Relaxed structures from a DFT study of the intrinsic stacking fault on (111) in a random diamond-cubic Si0.667Ge0.333 alloy

They can include metastable forms and reference structures, such as a clean host or a free molecule. Learned potentials proposed many of the starting structures, and made any amorphous part.

The alloy (Ge48Si96), relaxed in r2SCAN:
144
Lattice="11.6972 -6.7534 0 0 13.5067 0 1.9495 1.1256 19.1408" pbc="T T T"
Si 1.93 1.139 0.33
Si 5.825 1.147 0.343
Si 9.76 7.848 0.349
Si 7.807 -2.244 0.429
Si 11.721 -2.238 0.376
Si 9.769 1.146 0.357
Si 3.904 4.463 0.41
Si 7.807 4.477 0.403
Ge 11.693 4.506 0.382
Ge 5.897 7.842 0.423
Ge 1.917 7.901 0.396
Ge 3.858 11.294 0.395
Si 11.704 -2.242 2.731
Ge 1.943 1.085 2.73
Ge 5.886 1.102 2.736
Ge 9.707 7.852 2.746
Si 7.764 -2.286 2.783
Ge 9.771 1.172 2.756
Si 3.932 4.534 2.764
Si 7.801 4.501 2.778
Si 11.708 4.501 2.792
Si 1.948 7.932 2.797
Si 5.841 7.87 2.813
Si 3.881 11.25 2.795
Si 5.833 -1.16 3.543
Ge 3.908 2.269 3.549
Si 9.754 5.592 3.548
Si 3.905 9.01 3.545
Ge 11.685 -4.485 3.584
Ge 9.74 -1.145 3.564
Si 7.803 2.276 3.578
Si 11.726 2.287 3.6
Si 5.866 5.635 3.574
Ge 1.952 5.652 3.558
Si 7.762 8.994 3.581
Si 1.946 12.349 3.595
Si 11.694 -4.494 6.006
Ge 5.826 -1.118 5.958
Si 9.786 -1.119 5.978
Ge 3.889 2.222 5.997
Si 7.798 2.223 5.959
Si 11.67 2.275 5.978
Si 1.912 5.617 5.97
Ge 9.783 5.642 5.961
Si 5.852 5.657 5.955
Ge 3.922 9.02 5.967
Si 7.818 8.975 5.959
Si 1.935 12.377 5.978
Si 9.748 1.122 6.734
Ge 7.831 -2.271 6.765
Si 11.701 -2.255 6.762
Si 1.911 1.098 6.791
Si 5.874 1.13 6.782
Ge 3.888 4.541 6.765
Ge 7.783 4.489 6.782
Si 11.724 4.494 6.79
Ge 1.916 7.866 6.789
Si 5.89 7.877 6.777
Si 9.755 7.905 6.778
Si 3.864 11.281 6.791
Ge 7.783 -2.264 9.223
Ge 11.701 -2.264 9.184
Si 1.935 1.099 9.173
Si 5.82 1.115 9.157
Ge 9.749 1.106 9.155
Ge 3.888 4.495 9.217
Si 7.829 4.526 9.191
Si 11.716 4.537 9.169
Si 1.964 7.864 9.199
Si 5.885 7.899 9.16
Si 9.744 7.876 9.164
Si 3.872 11.286 9.168
Si 11.695 -4.549 9.946
Si 5.8 -1.112 9.948
Si 3.879 2.204 9.938
Si 9.769 5.638 9.94
Si 9.748 -1.137 9.999
Ge 7.764 2.271 9.986
Ge 11.729 2.279 9.996
Si 1.945 5.653 10.005
Ge 5.886 5.66 10.014
Ge 3.917 9.016 9.986
Si 7.808 8.969 9.998
Si 1.947 12.386 9.992
Ge 11.665 -4.533 12.341
Ge 5.799 -1.148 12.346
Si 9.759 -1.148 12.346
Ge 3.909 2.208 12.335
Si 7.834 2.274 12.374
Si 11.711 2.279 12.392
Ge 9.749 5.629 12.35
Si 1.976 5.664 12.351
Si 5.852 5.678 12.41
Si 3.888 9.001 12.399
Si 7.775 8.994 12.366
Si 1.944 12.363 12.37
Si 9.71 -3.38 13.114
Ge 7.809 0.009 13.126
Ge 1.948 3.408 13.141
Si 9.767 3.363 13.142
Si 3.857 -0.029 13.19
Ge 11.704 0.005 13.169
Ge 5.876 3.401 13.184
Si 11.722 6.721 13.176
Si 3.892 6.764 13.171
Si 7.793 6.772 13.17
Si 1.953 10.131 13.18
Si 5.833 10.098 13.156
Ge 9.773 -3.37 15.509
Ge 9.785 3.367 15.542
Si 3.859 6.738 15.536
Si 11.74 6.716 15.536
Si 7.797 6.75 15.517
Si 5.806 10.143 15.514
Si 3.887 -0.006 15.554
Ge 7.788 0.049 15.561
Si 11.713 0.007 15.571
Ge 1.957 3.377 15.586
Si 5.808 3.377 15.583
Si 1.959 10.124 15.555
Ge 7.765 -2.26 16.328
Si 11.701 -2.216 16.339
Si 1.95 1.094 16.345
Si 5.802 1.149 16.348
Si 9.785 1.111 16.343
Ge 9.77 7.832 16.343
Si 1.951 7.883 16.346
Ge 5.831 7.878 16.298
Si 3.89 11.259 16.323
Si 3.911 4.529 16.372
Ge 7.776 4.508 16.363
Si 11.74 4.504 16.351
Ge 11.699 -2.252 18.735
Si 1.953 1.138 18.703
Ge 9.751 1.133 18.736
Si 5.828 1.174 18.707
Si 3.906 4.515 18.74
Si 11.683 4.494 18.716
Ge 5.849 7.839 18.741
Si 9.794 7.829 18.746
Si 1.927 7.871 18.715
Si 3.891 11.264 18.684
Ge 7.816 -2.24 18.758
Si 7.803 4.515 18.765

The alloy (Ge48Si96), relaxed in r2SCAN:
144
Lattice="11.6972 -6.7534 0 0 13.5067 0 -1.9495 1.1256 19.1403" pbc="T T T"
Si 1.931 1.14 0.329
Si 5.825 1.149 0.345
Ge 3.858 -2.213 0.401
Si 7.807 -2.248 0.419
Si 9.768 1.147 0.363
Si 0.024 4.518 0.386
Si 3.904 4.464 0.412
Si 7.805 4.478 0.394
Ge 5.899 7.84 0.423
Si 9.756 7.847 0.351
Ge 1.915 7.9 0.388
Ge -0.008 11.259 0.383
Ge 1.944 1.086 2.726
Ge 5.888 1.108 2.739
Si 0.008 4.515 2.745
Ge 9.701 7.851 2.749
Si 7.765 -2.289 2.767
Ge 9.772 1.175 2.766
Si 3.935 4.537 2.768
Si 7.8 4.503 2.765
Si 1.949 7.93 2.784
Si 5.845 7.867 2.815
Si 3.882 11.249 2.805
Si 0.008 11.253 2.794
Si 5.844 -1.159 3.532
Si 9.747 5.588 3.548
Si 3.903 9 3.536
Ge 9.729 -1.146 3.562
Ge -0.014 2.263 3.577
Ge 3.905 2.274 3.552
Si 7.805 2.288 3.58
Si 5.873 5.632 3.579
Ge 1.959 5.66 3.568
Si 0.038 9.037 3.602
Si 7.76 8.999 3.59
Si 1.941 12.351 3.592
Ge 5.888 -1.116 5.942
Si 7.811 -4.505 5.977
Si 9.73 -1.142 5.973
Si -0.01 2.224 5.992
Ge 3.883 2.232 6.002
Si 7.781 2.283 5.963
Si 5.886 5.643 5.965
Ge 9.744 5.618 5.965
Si 1.94 5.664 5.985
Si 0.025 9.02 5.982
Ge 3.905 8.964 5.953
Si 1.906 12.389 5.972
Si 9.745 -5.619 6.777
Si 7.826 -2.274 6.759
Ge 3.877 -2.235 6.769
Si 1.908 1.1 6.785
Si 5.88 1.139 6.753
Ge 9.743 1.13 6.77
Ge 0 4.496 6.761
Si 7.781 4.499 6.784
Ge 3.906 4.554 6.793
Si 1.929 7.876 6.789
Si 5.887 7.868 6.776
Si 0.009 11.243 6.787
Ge 7.802 -2.271 9.179
Si 1.905 1.109 9.162
Ge 5.858 1.105 9.164
Si 9.766 1.112 9.187
Ge -0.011 4.486 9.216
Si 3.935 4.538 9.2
Si 7.81 4.536 9.165
Si 1.976 7.901 9.168
Si 5.851 7.87 9.162
Si 9.736 7.858 9.164
Ge 3.878 11.25 9.226
Si -0.021 11.279 9.167
Si 7.798 8.955 9.945
Si 5.851 -1.139 9.996
Si 9.744 -1.102 9.995
Si -0.025 2.203 9.952
Ge 3.861 2.271 9.972
Ge 7.836 2.28 9.997
Si 5.874 5.64 9.955
Si 9.745 5.632 9.975
Ge 1.983 5.66 10.016
Ge 0.014 9.016 9.997
Si 3.91 8.97 9.987
Si 1.896 12.394 9.962
Si 5.862 -1.151 12.343
Si 9.776 -1.089 12.345
Ge 0.009 2.208 12.344
Ge 7.769 8.972 12.341
Si 3.933 2.274 12.364
Si 7.817 2.28 12.392
Ge 5.854 5.629 12.36
Si 9.745 5.609 12.359
Si 1.951 5.677 12.412
Si -0.012 9.001 12.406
Si 3.878 8.994 12.359
Ge 1.899 12.359 12.356
Ge 9.747 -3.343 13.143
Ge 3.914 0.01 13.123
Si 5.868 3.361 13.138
Si 5.813 10.126 13.112
Ge 7.808 0.005 13.165
Ge 1.979 3.4 13.185
Si 9.752 3.381 13.182
Si 7.829 6.721 13.177
Si -0.007 6.763 13.173
Si 3.894 6.773 13.167
Si 1.936 10.096 13.156
Si -0.043 13.477 13.195
Ge 5.875 -3.369 15.508
Ge 5.886 3.366 15.538
Si -0.04 6.738 15.539
Si 7.845 6.716 15.537
Si 3.898 6.751 15.514
Si 1.907 10.141 15.513
Ge 9.756 -3.376 15.586
Ge 3.892 0.049 15.559
Si 7.815 0.006 15.568
Si 1.909 3.376 15.584
Si 9.758 3.373 15.557
Si -0.013 13.501 15.558
Si 7.803 -2.216 16.34
Si 1.904 1.147 16.349
Si 5.887 1.111 16.343
Si 9.746 1.13 16.345
Si 7.839 4.504 16.35
Ge 5.871 7.832 16.338
Si 9.747 7.849 16.35
Ge 1.932 7.877 16.299
Ge 3.864 11.246 16.325
Si -0.009 11.26 16.326
Si 0.011 4.529 16.375
Ge 3.876 4.508 16.36
Si 9.748 -5.614 18.708
Ge 7.802 -2.253 18.736
Ge 5.85 1.133 18.737
Si 9.721 1.117 18.715
Si 1.929 1.173 18.709
Si 0.005 4.517 18.744
Si 7.781 4.493 18.714
Ge 1.95 7.839 18.74
Si 5.893 7.829 18.738
Si -0.01 11.266 18.686
Ge 3.913 -2.242 18.755
Si 3.901 4.515 18.762

The alloy (Ge48Si96), relaxed in r2SCAN:
144
Lattice="11.6972 -6.7534 0 0 13.5067 0 0 -2.2511 19.1406" pbc="T T T"
Si 9.757 -5.664 0.346
Si 1.932 1.138 0.336
Ge 3.86 -2.214 0.393
Si 7.809 -2.243 0.425
Si 5.827 1.147 0.352
Si 9.769 1.144 0.353
Si 0.025 4.522 0.387
Si 3.902 4.465 0.402
Si 7.806 4.476 0.395
Ge 11.69 4.504 0.384
Ge 5.896 7.838 0.431
Ge 1.915 7.898 0.39
Ge 9.703 -5.659 2.741
Ge 1.947 1.085 2.737
Si 0.008 4.523 2.747
Si 3.882 -2.258 2.792
Si 7.767 -2.281 2.775
Ge 5.891 1.105 2.75
Ge 9.773 1.172 2.753
Si 3.932 4.539 2.752
Si 7.802 4.5 2.766
Si 1.947 7.927 2.788
Si 5.839 7.865 2.826
Si 0.007 11.249 2.795
Si 5.836 -1.164 3.544
Ge 3.911 2.284 3.546
Si 3.895 9.008 3.54
Si 7.763 -4.506 3.574
Ge 11.679 -4.482 3.565
Si 1.944 -1.166 3.59
Ge 9.734 -1.138 3.58
Si 7.816 2.284 3.578
Si 5.868 5.622 3.574
Si 9.748 5.587 3.552
Ge 1.964 5.656 3.579
Si 0.032 9.031 3.599
Si 7.835 -4.489 5.949
Si 11.663 -4.501 5.973
Si 1.933 -1.168 5.969
Ge 5.85 -1.161 5.959
Si 9.735 -1.1 6
Si 11.694 2.242 5.979
Ge 3.89 2.3 5.993
Si 7.84 2.274 5.96
Si 5.859 5.592 5.957
Ge 9.748 5.618 5.972
Si 1.966 5.651 6.002
Ge 3.863 9.008 5.959
Si 9.747 -5.608 6.749
Si 7.83 -2.271 6.752
Si 3.868 -2.245 6.783
Ge 1.907 1.101 6.762
Ge 5.891 1.147 6.787
Si 9.754 1.142 6.771
Ge 0.003 4.508 6.792
Si 7.78 4.487 6.782
Si 3.904 4.561 6.798
Si 1.911 7.871 6.788
Ge 5.884 7.862 6.753
Si 0.013 11.219 6.786
Ge 9.746 -5.64 9.172
Si 3.857 -2.259 9.158
Ge 7.803 -2.276 9.165
Ge 1.931 1.105 9.215
Si 5.892 1.152 9.194
Si 9.764 1.166 9.159
Si 0.021 4.488 9.202
Si 3.931 4.536 9.175
Si 7.791 4.493 9.166
Si 11.689 4.477 9.169
Si 1.922 7.905 9.168
Ge 5.834 7.868 9.215
Si 9.745 5.581 9.933
Si 3.849 9.019 9.944
Si 7.796 -4.517 10.003
Si 11.689 -4.481 10
Si 1.925 -1.175 9.957
Ge 5.812 -1.108 9.978
Ge 9.783 -1.094 9.992
Ge 3.935 2.281 9.998
Si 7.825 2.261 9.953
Si 11.694 2.257 9.986
Ge 1.965 5.644 10.004
Si 5.861 5.597 10.002
Si 7.809 -4.527 12.348
Ge 1.959 -1.168 12.348
Si 0.026 2.287 12.348
Ge 9.717 5.598 12.333
Ge 3.85 8.982 12.343
Si 5.882 -1.102 12.369
Si 9.764 -1.095 12.389
Si 11.692 2.233 12.366
Si 3.901 2.301 12.399
Ge 7.804 2.253 12.358
Si 1.938 5.626 12.411
Si 5.828 5.62 12.369
Ge 11.693 -6.72 13.143
Ge 5.86 -3.366 13.124
Si 7.817 -0.014 13.14
Si 7.764 6.751 13.116
Ge 9.755 -3.369 13.166
Ge 3.928 0.027 13.184
Si 9.776 3.348 13.177
Si 1.944 3.386 13.169
Si 5.842 3.396 13.165
Si 3.885 6.724 13.158
Si 0.002 6.758 13.183
Si 1.909 10.1 13.193
Ge 7.835 -0.01 15.539
Si 9.792 3.342 15.537
Si 1.91 3.36 15.535
Si 5.846 3.373 15.513
Si 3.857 6.768 15.515
Ge 7.827 6.761 15.511
Si 9.763 -3.369 15.569
Ge 5.839 -3.328 15.561
Ge 0.006 0.001 15.587
Si 3.859 0.002 15.584
Si 0.009 6.749 15.556
Si 1.939 10.123 15.557
Si 9.753 -5.592 16.344
Si 7.835 -2.266 16.342
Si 3.854 -2.228 16.35
Si 9.789 1.127 16.348
Si 0.001 4.505 16.341
Ge 3.882 4.501 16.295
Ge 7.818 4.454 16.339
Si 1.94 7.881 16.326
Ge 5.816 7.868 16.328
Si 0.002 11.224 16.348
Ge 5.826 1.13 16.362
Si 1.96 1.15 16.375
Ge 9.752 -5.63 18.741
Si 11.674 -2.261 18.71
Si 3.88 -2.203 18.709
Ge 7.8 -2.244 18.734
Si 1.953 1.137 18.744
Si 9.731 1.115 18.712
Ge 3.899 4.463 18.736
Si 7.84 4.451 18.741
Si 1.94 7.886 18.686
Si 0.004 11.267 18.707
Si 5.852 1.135 18.764
Ge 5.867 7.885 18.759

The alloy (Ge48Si96), relaxed in r2SCAN:
144
Lattice="11.6972 -6.7534 0 0 13.5067 0 -1.9495 1.1256 19.1407" pbc="T T T"
Si 1.931 1.138 0.338
Si 5.83 1.149 0.346
Si 9.757 7.844 0.347
Ge 3.857 -2.211 0.405
Si 7.806 -2.245 0.431
Si 9.771 1.145 0.365
Si 0.025 4.519 0.387
Si 3.905 4.463 0.415
Si 7.804 4.478 0.405
Ge 5.896 7.84 0.432
Ge 1.911 7.9 0.391
Ge -0.006 11.262 0.394
Ge 1.945 1.085 2.738
Ge 5.894 1.108 2.74
Si 0.008 4.515 2.746
Ge 9.701 7.85 2.742
Si 7.763 -2.285 2.782
Ge 9.775 1.171 2.767
Si 3.933 4.534 2.77
Si 7.798 4.504 2.779
Si 1.942 7.93 2.788
Si 5.838 7.869 2.824
Si 0.01 11.256 2.806
Si 3.879 11.251 2.807
Si 5.837 -1.155 3.538
Ge 3.914 2.27 3.548
Si 9.747 5.592 3.55
Si 3.893 9.004 3.538
Ge 9.735 -1.147 3.568
Ge -0.019 2.264 3.57
Si 7.816 2.283 3.581
Si 5.865 5.635 3.582
Ge 1.961 5.658 3.566
Si 0.031 9.04 3.605
Si 7.762 8.995 3.581
Si 1.946 12.35 3.606
Ge 5.853 -1.096 5.932
Si 7.851 2.244 5.945
Ge 9.743 5.623 5.948
Si 5.854 5.656 5.949
Ge 3.854 8.988 5.936
Si 7.828 8.982 5.941
Si 9.739 -1.147 5.965
Si -0.038 2.24 5.966
Ge 3.903 2.222 5.977
Si 1.968 5.649 5.966
Si -0.001 9.041 5.967
Si 1.937 12.384 5.974
Si 9.737 -3.384 6.732
Si 7.83 0.014 6.723
Ge 1.91 3.393 6.738
Ge 5.871 10.108 6.737
Si 0.006 0.01 6.759
Si 3.875 -0.032 6.782
Ge 5.9 3.393 6.766
Si 9.76 3.365 6.765
Si 3.903 6.73 6.765
Ge -0.001 6.767 6.76
Si 7.784 6.765 6.755
Si 1.919 10.15 6.773
Ge 7.798 -0.007 9.143
Si 9.757 3.422 9.144
Si 7.804 6.743 9.143
Si 0 13.484 9.142
Ge 9.745 -3.396 9.154
Si 3.897 -0.039 9.161
Ge 1.921 3.364 9.183
Si 5.861 3.425 9.173
Si -0.024 6.763 9.176
Si 3.916 6.772 9.15
Si 1.962 10.135 9.154
Ge 5.842 10.109 9.19
Si -0.008 2.192 9.947
Si 5.853 5.655 9.936
Si 7.797 8.957 9.949
Si 1.941 12.37 9.926
Si 5.832 -1.129 9.965
Si 9.767 -1.123 9.968
Ge 3.937 2.236 9.967
Ge 7.814 2.304 9.983
Si 9.751 5.639 9.955
Ge 1.947 5.669 9.996
Ge -0.008 9.024 9.986
Si 3.866 8.991 9.97
Si 5.856 -1.148 12.336
Si 9.78 -1.095 12.339
Ge 1.91 12.354 12.344
Ge 0.008 2.209 12.351
Si 3.946 2.271 12.375
Si 7.817 2.281 12.395
Ge 5.847 5.631 12.359
Si 9.744 5.61 12.357
Si 1.946 5.678 12.41
Si -0.018 9.003 12.412
Si 3.865 9.001 12.361
Ge 7.769 8.973 12.357
Ge 3.914 0.008 13.141
Si 5.805 10.129 13.115
Ge 9.747 -3.342 13.16
Ge 7.808 0.002 13.16
Ge 1.984 3.4 13.187
Si 5.873 3.364 13.153
Si 9.749 3.383 13.189
Si 7.826 6.719 13.182
Si -0.01 6.762 13.179
Si 3.887 6.777 13.167
Si 1.929 10.098 13.168
Si -0.037 13.473 13.189
Ge 5.872 -3.368 15.512
Si -0.041 6.737 15.543
Si 7.843 6.714 15.542
Si 3.895 6.753 15.515
Si 1.905 10.143 15.524
Ge 9.756 -3.376 15.6
Ge 3.891 0.047 15.573
Si 7.815 0.004 15.565
Si 1.913 3.376 15.586
Ge 5.889 3.369 15.55
Si 9.756 3.374 15.562
Si -0.009 13.498 15.554
Si 7.801 -2.216 16.345
Si 5.89 1.109 16.346
Si 9.746 1.129 16.345
Ge 5.869 7.831 16.341
Si 9.751 7.845 16.349
Ge 1.931 7.877 16.305
Ge 3.864 11.244 16.336
Si -0.01 11.26 16.333
Si 1.905 1.147 16.354
Si 0.015 4.528 16.38
Ge 3.878 4.51 16.364
Si 7.841 4.505 16.363
Si 9.752 -5.617 18.708
Ge 7.801 -2.253 18.742
Ge 5.855 1.131 18.739
Si 9.722 1.115 18.713
Si 1.931 1.174 18.714
Si 0.008 4.514 18.749
Si 7.784 4.494 18.727
Ge 1.949 7.839 18.747
Si 5.891 7.828 18.743
Si -0.01 11.266 18.692
Ge 3.914 -2.242 18.766
Si 3.903 4.515 18.766

The alloy (Ge48Si96), relaxed in r2SCAN:
144
Lattice="11.6972 -6.7534 0 0 13.5067 0 0 -2.2511 19.1417" pbc="T T T"
Si 9.758 -5.665 0.35
Si 1.933 1.137 0.338
Si 5.829 1.149 0.344
Ge 3.858 -2.213 0.407
Si 7.808 -2.245 0.435
Si 9.77 1.144 0.359
Si 0.025 4.519 0.389
Si 3.905 4.463 0.413
Si 7.805 4.478 0.404
Ge 11.691 4.507 0.393
Ge 5.895 7.84 0.432
Ge 1.913 7.899 0.387
Ge 9.703 -5.661 2.745
Ge 1.947 1.084 2.739
Ge 5.894 1.106 2.739
Si 0.009 4.514 2.747
Si 3.88 -2.258 2.809
Si 7.766 -2.286 2.786
Ge 9.774 1.168 2.761
Si 3.934 4.534 2.767
Si 7.801 4.504 2.777
Si 1.944 7.928 2.784
Si 5.838 7.867 2.825
Si 0.009 11.255 2.804
Si 5.837 -1.156 3.541
Ge 3.916 2.271 3.547
Si 3.893 9.002 3.541
Si 7.763 -4.514 3.579
Ge 11.68 -4.49 3.57
Si 1.945 -1.158 3.604
Ge 9.738 -1.147 3.573
Si 7.816 2.285 3.573
Si 5.866 5.632 3.581
Si 9.748 5.59 3.559
Ge 1.961 5.657 3.565
Si 0.031 9.037 3.593
Si 7.828 -4.527 5.938
Ge 5.852 -1.094 5.936
Si 7.85 2.248 5.935
Si 5.854 5.651 5.947
Ge 3.855 8.984 5.942
Si 11.66 -4.513 5.965
Si 1.933 -1.121 5.971
Si 9.744 -1.145 5.973
Ge 3.903 2.227 5.976
Si 1.969 5.648 5.964
Ge 9.742 5.622 5.962
Si -0.001 9.039 5.951
Ge 5.875 -3.4 6.736
Si 9.737 -3.388 6.732
Si 7.831 0.021 6.711
Ge 1.908 3.393 6.739
Si 0.009 0.015 6.767
Si 3.87 -0.027 6.774
Ge 5.902 3.392 6.777
Si 9.762 3.354 6.762
Si 3.905 6.721 6.765
Ge 0.006 6.774 6.764
Si 7.776 6.765 6.761
Si 1.911 10.15 6.764
Si 3.858 -0.021 9.147
Ge 7.799 0.061 9.122
Si 9.765 3.383 9.146
Si 3.925 6.752 9.15
Si 1.931 10.122 9.145
Ge 5.845 -3.423 9.188
Ge 9.745 -3.417 9.15
Si -0.001 -0.02 9.153
Ge 1.92 3.372 9.184
Si 5.884 3.413 9.192
Si 7.796 6.733 9.15
Si 0.013 6.811 9.181
Si 1.936 -1.149 9.921
Si 7.821 2.314 9.948
Si 9.748 5.618 9.904
Si 3.852 8.978 9.925
Si 7.802 -4.561 9.976
Si 11.693 -4.556 9.977
Ge 5.824 -1.107 9.973
Ge 9.777 -1.102 9.985
Ge 3.933 2.238 9.983
Si 11.693 2.277 9.977
Si 5.852 5.644 9.974
Ge 1.953 5.672 10.007
Si 7.808 -4.538 12.344
Ge 1.96 -1.159 12.337
Si 0.026 2.272 12.344
Ge 9.716 5.605 12.329
Ge 3.85 8.973 12.343
Si 5.886 -1.097 12.378
Si 9.764 -1.102 12.397
Si 11.693 2.238 12.372
Si 3.901 2.289 12.401
Ge 7.804 2.255 12.365
Si 1.936 5.628 12.425
Si 5.824 5.633 12.365
Ge 5.861 -3.369 13.125
Si 7.761 6.749 13.129
Ge 11.694 -6.724 13.16
Ge 9.755 -3.38 13.166
Ge 3.929 0.023 13.2
Si 7.821 -0.014 13.151
Si 1.942 3.379 13.167
Si 5.838 3.401 13.159
Si 9.776 3.354 13.181
Si 3.883 6.722 13.177
Si -0.001 6.759 13.192
Si 1.912 10.105 13.187
Ge 7.838 -0.008 15.549
Si 9.792 3.346 15.541
Si 1.909 3.358 15.535
Si 5.843 3.378 15.51
Si 3.857 6.767 15.53
Ge 7.825 6.76 15.522
Si 9.764 -3.374 15.569
Ge 5.84 -3.33 15.563
Ge 0.007 -0.002 15.601
Si 3.859 -0.001 15.595
Si 0.007 6.752 15.564
Si 1.941 10.127 15.554
Si 7.837 -2.267 16.344
Si 0 4.506 16.342
Ge 3.879 4.5 16.302
Ge 7.815 4.454 16.345
Si 1.938 7.888 16.33
Ge 5.816 7.871 16.338
Si 9.752 -5.592 16.352
Si 3.855 -2.229 16.356
Ge 5.827 1.136 16.363
Si 9.789 1.133 16.359
Si 1.961 1.152 16.382
Si 0.003 11.223 16.354
Ge 9.751 -5.629 18.748
Si 11.672 -2.262 18.711
Si 3.881 -2.204 18.715
Ge 7.802 -2.245 18.737
Si 9.732 1.119 18.723
Ge 3.898 4.462 18.744
Si 7.839 4.452 18.746
Si 1.939 7.892 18.691
Si 0.005 11.268 18.711
Si 1.956 1.138 18.75
Si 5.853 1.14 18.765
Ge 5.865 7.89 18.768

The alloy (Ge48Si96), relaxed in r2SCAN:
144
Lattice="11.6972 -6.7534 0 0 13.5067 0 1.9495 1.1256 19.1406" pbc="T T T"
Si 1.93 1.138 0.334
Si 5.83 1.149 0.346
Si 9.758 7.844 0.347
Si 7.807 -2.245 0.428
Si 11.723 -2.235 0.388
Si 9.772 1.145 0.367
Si 3.906 4.464 0.415
Si 7.805 4.478 0.409
Ge 11.692 4.508 0.394
Ge 5.895 7.841 0.434
Ge 1.914 7.9 0.391
Ge 3.857 11.294 0.404
Si 11.706 -2.239 2.746
Ge 1.945 1.086 2.734
Ge 5.895 1.108 2.74
Ge 9.705 7.849 2.742
Si 7.765 -2.284 2.78
Ge 9.777 1.17 2.769
Si 3.936 4.536 2.769
Si 7.801 4.504 2.784
Si 11.707 4.502 2.806
Si 1.945 7.929 2.789
Si 5.839 7.869 2.827
Si 3.881 11.25 2.806
Si 5.837 -1.155 3.538
Ge 3.912 2.27 3.543
Si 3.893 9.005 3.543
Ge 11.68 -4.489 3.573
Ge 9.736 -1.148 3.57
Si 7.815 2.282 3.581
Si 11.731 2.284 3.606
Si 5.866 5.634 3.588
Si 9.749 5.594 3.556
Ge 1.96 5.655 3.562
Si 7.764 8.996 3.576
Si 1.947 12.351 3.597
Ge 5.853 -1.097 5.933
Si 7.847 2.242 5.945
Ge 3.853 8.989 5.944
Si 7.829 8.983 5.933
Si 11.661 -4.513 5.971
Si 9.741 -1.149 5.968
Ge 3.899 2.222 5.97
Si 11.698 2.286 5.969
Si 1.965 5.645 5.96
Ge 9.743 5.628 5.956
Si 5.852 5.655 5.957
Si 1.936 12.387 5.961
Si 9.734 -3.388 6.734
Si 7.831 0.012 6.724
Ge 1.911 3.393 6.747
Ge 5.876 10.105 6.735
Si 3.87 -0.032 6.772
Ge 11.699 0.01 6.766
Ge 5.895 3.388 6.771
Si 9.757 3.362 6.756
Si 3.895 6.725 6.761
Si 7.78 6.773 6.759
Si 11.712 6.765 6.763
Si 1.917 10.161 6.772
Si 3.886 -0.016 9.15
Ge 7.81 -0.012 9.145
Si 9.75 3.418 9.13
Si 3.865 6.74 9.141
Si 11.713 6.742 9.148
Si 7.812 6.766 9.146
Ge 9.754 -3.397 9.155
Si 11.703 -0.01 9.187
Ge 1.951 3.371 9.2
Si 5.833 3.373 9.179
Ge 5.868 10.123 9.185
Si 1.939 10.173 9.151
Si 11.7 -4.552 9.95
Si 5.823 -1.114 9.939
Si 3.927 2.217 9.93
Si 9.758 5.646 9.911
Si 9.779 -1.131 9.968
Ge 7.81 2.297 9.974
Ge 11.692 2.273 9.969
Si 1.948 5.649 9.973
Ge 5.837 5.64 9.977
Ge 3.854 8.99 9.984
Si 7.807 8.973 9.995
Si 1.949 12.389 9.975
Si 9.761 -1.153 12.34
Ge 3.92 2.214 12.342
Ge 9.747 5.627 12.342
Si 1.981 5.666 12.343
Ge 11.665 -4.534 12.357
Ge 5.809 -1.147 12.351
Si 7.845 2.28 12.38
Si 11.709 2.28 12.387
Si 5.842 5.676 12.398
Si 3.873 8.995 12.41
Si 7.776 8.997 12.375
Si 1.946 12.364 12.37
Si 9.709 -3.377 13.128
Ge 7.818 0.012 13.134
Ge 1.952 3.412 13.149
Si 3.863 -0.028 13.191
Ge 11.706 0.004 13.167
Ge 5.885 3.405 13.195
Si 9.772 3.367 13.154
Si 11.72 6.718 13.181
Si 3.891 6.76 13.182
Si 7.787 6.77 13.161
Si 1.946 10.133 13.188
Si 5.826 10.095 13.157
Ge 9.772 -3.367 15.521
Si 3.859 6.736 15.545
Si 7.793 6.748 15.512
Si 11.738 6.714 15.541
Si 5.801 10.141 15.516
Si 3.889 -0.006 15.555
Ge 7.792 0.049 15.569
Si 11.714 0.005 15.57
Ge 1.959 3.377 15.593
Si 5.812 3.378 15.592
Ge 9.789 3.37 15.551
Si 1.955 10.125 15.562
Ge 7.759 -2.262 16.333
Si 11.702 -2.215 16.346
Si 1.949 1.092 16.347
Si 9.788 1.111 16.347
Ge 9.764 7.83 16.343
Si 1.948 7.882 16.347
Ge 5.83 7.877 16.302
Si 3.886 11.26 16.328
Si 5.803 1.147 16.353
Si 3.912 4.527 16.382
Ge 7.777 4.509 16.368
Si 11.739 4.505 16.365
Ge 11.7 -2.253 18.742
Si 1.952 1.137 18.705
Ge 9.753 1.133 18.74
Si 5.829 1.173 18.713
Si 3.906 4.515 18.75
Si 11.682 4.494 18.728
Ge 5.848 7.839 18.744
Si 9.788 7.827 18.745
Si 1.924 7.868 18.716
Si 3.887 11.266 18.689
Ge 7.811 -2.243 18.763
Si 7.803 4.515 18.769
